Relaxed surfaces of SrTcO3 (Pnma)

Miller indices refer to the conventional cell with roughly a = 5.6 Å, b = 7.9 Å, c = 5.6 Å. A slab's termination, or an adsorbate's site, needn't be the most stable one. Unless it was free, the lattice is the bulk crystal's, which may come from another functional.

A (010) slab (24 O, 8 Sr and 8 Tc atoms), relaxed in r2SCAN with the first 20 atoms held:
40
Lattice="5.5803 0 0 0 5.6114 0 0 0 29.434" pbc="T T F"
O 0.021 0.28 11.651
O 2.811 2.526 11.651
Sr 5.498 2.82 11.651
Sr 2.708 5.598 11.651
O 1.275 4.088 13.422
O 4.065 4.329 13.422
Tc 0 0 13.627
Tc 2.79 2.806 13.627
O 1.515 1.283 13.831
O 4.305 1.523 13.831
Sr 2.872 0.014 15.603
Sr 0.082 2.792 15.603
O 2.769 3.086 15.603
O 5.559 5.331 15.603
O 1.515 1.283 17.374
O 4.305 1.523 17.374
Tc 0 0 17.578
Tc 2.79 2.806 17.578
O 1.275 4.088 17.783
O 4.065 4.329 17.783
O 2.754 3.012 7.646
O 5.544 5.405 7.646
Sr 0.077 2.882 7.856
Sr 2.867 5.535 7.856
O 1.522 1.272 9.461
O 4.312 1.533 9.461
Tc 5.579 0.013 9.624
Tc 2.789 2.793 9.623
O 1.258 4.076 9.8
O 4.049 4.341 9.8
O 0.01 0.283 19.555
O 2.8 2.523 19.555
Sr 5.54 2.825 19.689
Sr 2.75 5.592 19.689
Tc 5.554 0.032 21.441
Tc 2.764 2.773 21.441
O 1.376 4.207 21.357
O 4.166 4.21 21.357
O 1.371 1.41 21.622
O 4.161 1.396 21.622

A (101) slab (36 O, 12 Sr and 12 Tc atoms), relaxed in r2SCAN with the first 20 atoms held:
60
Lattice="7.9025 0 0 0 7.9138 0 0 0 25.5727" pbc="T T F"
O 0.205 0.159 11.725
O 3.747 0.159 11.725
Sr 5.927 1.919 11.657
O 4.156 3.776 11.724
O 7.698 3.776 11.724
Sr 5.927 5.856 11.676
Sr 1.976 2.016 11.793
Sr 1.976 5.992 11.774
O 5.927 0.192 13.521
O 1.976 4.119 13.491
O 4.156 5.914 13.533
O 7.698 5.914 13.533
Tc 0 3.935 13.703
Tc 3.951 3.935 13.703
Tc 0 7.892 13.703
Tc 3.951 7.892 13.703
O 0.205 1.956 13.873
O 3.747 1.956 13.873
O 5.927 3.751 13.916
O 1.976 7.678 13.886
O 0.17 4.036 7.715
O 3.781 4.036 7.715
O 4.124 7.813 7.712
O 7.73 7.813 7.711
Sr 5.927 1.895 7.888
Sr 1.976 2.118 7.945
Sr 5.927 6.001 7.912
Sr 1.976 5.926 7.959
O 1.976 0.169 9.507
O 5.927 4.124 9.536
O 4.13 1.972 9.57
O 7.724 1.973 9.57
Tc 3.955 3.951 9.694
Tc 7.898 3.951 9.694
Tc 0.011 7.912 9.691
Tc 3.94 7.912 9.691
O 0.184 5.93 9.834
O 3.767 5.93 9.834
O 1.976 3.762 9.874
O 5.927 7.734 9.88
O 0.212 4.103 15.686
O 3.739 4.102 15.686
O 4.167 7.722 15.689
O 7.686 7.722 15.688
Sr 5.927 1.895 15.787
Sr 1.975 1.974 15.842
Sr 5.927 5.844 15.796
Sr 1.975 5.941 15.874
O 3.971 1.945 17.509
O 7.881 1.945 17.509
O 5.926 3.92 17.477
O 1.975 7.906 17.492
Tc 0.017 3.933 17.571
Tc 3.934 3.933 17.571
Tc 3.979 7.865 17.577
Tc 7.873 7.865 17.577
O 0.011 5.901 17.725
O 3.938 5.901 17.725
O 1.975 3.889 17.763
O 5.926 7.878 17.774

A (001) slab (24 O, 8 Sr and 8 Tc atoms), relaxed in r2SCAN:
40
Lattice="5.5803 0 0 0 7.9025 0 0 0 26.3826" pbc="T T F"
O 4.489 4.012 7.951
O 4.489 7.842 7.951
O 2.784 1.976 8.805
Sr 0.006 1.976 8.888
Tc 2.983 0.019 9.019
Tc 2.983 3.933 9.019
Sr 0.087 5.927 8.979
O 2.784 5.927 9.103
O 1.166 0.123 10.185
O 1.166 3.828 10.185
O 3.873 0.147 10.699
O 3.873 3.805 10.699
O 5.5 5.927 11.537
Sr 2.605 1.976 11.809
Tc 5.57 3.957 11.782
Sr 2.81 5.927 11.778
Tc 5.57 7.897 11.782
O 5.571 1.976 11.999
O 1.537 4.118 13
O 1.537 7.735 13
O 4.327 4.118 13.383
O 4.327 7.735 13.383
O 2.781 1.976 14.383
Sr 5.395 1.976 14.573
Tc 2.78 3.957 14.601
Sr 0.02 5.927 14.605
Tc 2.78 7.897 14.601
O 2.71 5.927 14.846
O 1.082 0.146 15.684
O 1.082 3.805 15.684
O 3.956 0.123 16.198
O 3.956 3.828 16.198
O 5.574 5.927 17.28
Tc 0.193 0.018 17.363
Tc 0.193 3.933 17.363
Sr 2.877 5.927 17.404
Sr 2.796 1.976 17.495
O 5.575 1.976 17.577
O 1.699 4.011 18.432
O 1.699 7.842 18.432

A (100) slab (24 O, 8 Sr and 8 Tc atoms), relaxed in r2SCAN:
40
Lattice="5.6114 0 0 0 7.9025 0 0 0 26.3203" pbc="T T F"
O 1.704 0.066 7.934
O 1.704 3.885 7.934
O 5.453 1.976 8.891
Sr 2.789 5.927 8.868
Tc 0.192 0.026 8.997
Sr 2.858 1.976 9.024
Tc 0.192 3.926 8.997
O 0.154 5.927 8.988
O 3.979 4.075 10.153
O 3.979 7.779 10.152
O 1.093 0.155 10.672
O 1.093 3.796 10.672
Sr 5.531 5.927 11.649
Tc 2.803 0.004 11.749
O 2.983 1.975 11.73
Tc 2.803 3.947 11.749
O 2.548 5.927 11.737
Sr 5.545 1.976 11.918
O 4.356 4.108 12.967
O 4.356 7.745 12.967
O 1.55 0.157 13.354
O 1.55 3.794 13.353
Sr 2.739 5.927 14.402
O 5.354 1.976 14.583
Tc 5.609 3.956 14.571
O 0.177 5.927 14.591
Tc 5.609 7.898 14.571
Sr 2.726 1.976 14.671
O 3.899 4.106 15.648
O 3.899 7.747 15.648
O 1.173 0.124 16.168
O 1.173 3.828 16.168
O 2.96 1.975 17.332
Tc 2.998 3.977 17.324
Sr 0.052 5.927 17.296
Tc 2.998 7.877 17.323
O 2.647 5.927 17.429
Sr 5.595 1.976 17.452
O 4.51 4.017 18.386
O 4.51 7.837 18.387

A (011) slab (72 O, 24 Sr and 24 Tc atoms), relaxed in r2SCAN with the first 56 atoms held:
120
Lattice="9.6922 0 0 0 11.1606 0 0 0 30.0413" pbc="T T F"
O 4.27 1.275 12.026
O 9.116 1.515 12.026
Sr 1.603 2.872 12.036
Sr 6.449 5.498 12.036
O 4.27 6.855 12.026
O 9.116 7.096 12.026
Sr 1.603 8.453 12.036
Sr 6.449 11.078 12.036
O 6.619 2.811 12.275
O 1.773 5.559 12.275
O 6.619 8.392 12.275
O 1.773 11.14 12.275
Tc 0 0 13.191
Tc 4.846 2.79 13.191
Tc 0 5.58 13.191
Tc 4.846 8.37 13.191
O 7.919 0.021 14.106
O 3.073 2.769 14.106
O 7.919 5.601 14.106
O 3.073 8.349 14.106
Sr 3.243 0.082 14.346
Sr 8.089 2.708 14.346
Sr 3.243 5.663 14.346
Sr 8.089 8.288 14.346
O 0.576 4.065 14.355
O 5.422 4.305 14.355
O 0.576 9.645 14.355
O 5.422 9.886 14.355
O 0.715 1.275 14.551
O 5.561 1.515 14.551
O 0.715 6.855 14.551
O 5.561 7.096 14.551
Tc 6.47 0 15.478
Tc 1.624 2.79 15.478
Tc 6.47 5.58 15.478
Tc 1.624 8.37 15.478
O 7.38 4.065 16.406
O 2.534 4.305 16.406
O 7.38 9.645 16.406
O 2.534 9.886 16.406
O 7.519 1.275 16.602
O 2.673 1.515 16.602
Sr 4.852 2.872 16.611
Sr 0.006 5.498 16.611
O 7.519 6.855 16.602
O 2.673 7.096 16.602
Sr 4.852 8.453 16.611
Sr 0.006 11.078 16.611
O 0.176 2.811 16.851
O 5.022 5.559 16.851
O 0.176 8.392 16.851
O 5.022 11.14 16.851
Tc 3.249 0 17.766
Tc 8.095 2.79 17.766
Tc 3.249 5.58 17.766
Tc 8.095 8.37 17.766
O 1.742 2.753 7.079
O 6.588 5.618 7.079
Tc 1.538 2.842 8.747
Tc 6.384 5.528 8.747
O 9.517 2.589 9.44
O 4.671 5.781 9.44
O 9.408 8.396 9.645
O 4.562 11.135 9.645
O 6.965 4.033 9.738
O 2.119 4.337 9.738
Sr 4.502 8.495 9.696
Sr 9.348 11.037 9.696
O 2.437 1.66 9.929
Sr 5.012 2.411 9.879
Sr 0.166 5.96 9.879
O 7.283 6.711 9.929
O 6.915 9.483 9.892
O 2.069 10.048 9.892
O 7.211 1.259 10.069
O 2.365 7.111 10.069
Tc 8.023 8.398 10.809
Tc 3.177 11.134 10.809
Tc 8.073 2.733 10.881
Tc 3.226 5.638 10.881
O 4.184 4.032 11.776
O 9.03 4.339 11.776
O 4.067 9.624 11.811
O 8.913 9.907 11.811
O 6.323 2.621 18.627
O 1.477 5.749 18.627
Sr 1.724 8.431 18.683
O 6.322 8.452 18.743
O 1.476 11.079 18.743
Sr 6.57 11.1 18.683
O 3.836 9.687 18.906
O 8.682 9.844 18.906
Sr 1.7 2.8 18.982
O 3.831 4.127 19.026
O 8.677 4.244 19.026
Sr 6.546 5.57 18.982
O 8.823 1.481 19.071
O 3.977 6.889 19.071
O 3.93 1.255 19.178
O 8.777 7.116 19.178
Tc 9.63 0.021 20.095
Tc 4.784 8.349 20.095
Tc 5.218 2.393 20.23
Tc 0.372 5.978 20.23
O 5.983 3.915 21.007
O 1.137 4.455 21.007
O 0.955 1.339 21.051
Sr 8.694 2.956 21.125
Sr 3.848 5.414 21.125
O 5.801 7.031 21.051
Sr 7.798 8.529 21.084
O 0.759 9.554 21.118
O 5.605 9.977 21.118
Sr 2.952 11.002 21.084
O 8.009 0.129 21.27
O 3.163 8.242 21.27
Tc 6.106 0.577 21.665
Tc 1.26 7.793 21.665
O 4.528 1.59 22.022
O 9.374 6.78 22.022
